Relaxed crystal structures

IrReO4 (Cmmm), relaxed in PBEsol:
{"group": "Cmmm", "cell": {"a": 6.468, "b": 6.361, "c": 3.124}, "sites": [["Ir", "2a", 0, 0, 0], ["Re", "2c", 0.5, 0, 0.5], ["O", "4g", 0.3086, 0, 0], ["O", "4j", 0, 0.1994, 0.5]]}

IrOsO4 (Cmmm), relaxed in r2SCAN:
{"group": "Cmmm", "cell": {"a": 6.372, "b": 6.304, "c": 3.179}, "sites": [["Ir", "2a", 0, 0, 0], ["Os", "2c", 0.5, 0, 0.5], ["O", "4g", 0.3125, 0, 0], ["O", "4j", 0, 0.196, 0.5]]}

PtIrO4 (I41md), relaxed in r2SCAN:
{"group": "I4_1md", "cell": {"a": 6.391, "c": 6.323}, "sites": [["Ir", "4a", 0, 0, 0], ["Pt", "4a", 0, 0, 0.5037], ["O", "8b", 0, 0.3057, 0.0034], ["O", "8b", 0, 0.3102, 0.5013]]}

RhIrO4 (P-421m), relaxed in PBEsol:
{"group": "P-42_1m", "cell": {"a": 4.472, "c": 6.229}, "sites": [["Ir", "2c", 0, 0.5, 0.126], ["Rh", "2c", 0, 0.5, 0.6239], ["O", "4e", 0.3065, 0.8065, 0.1239], ["O", "4e", 0.3088, 0.8088, 0.626]]}

IrO2 (P42/mnm), relaxed in r2SCANh:
{"group": "P4_2/mnm", "cell": {"a": 4.484, "c": 3.152}, "sites": [["Ir", "2a", 0, 0, 0], ["O", "4f", 0.3077, 0.3077, 0]]}
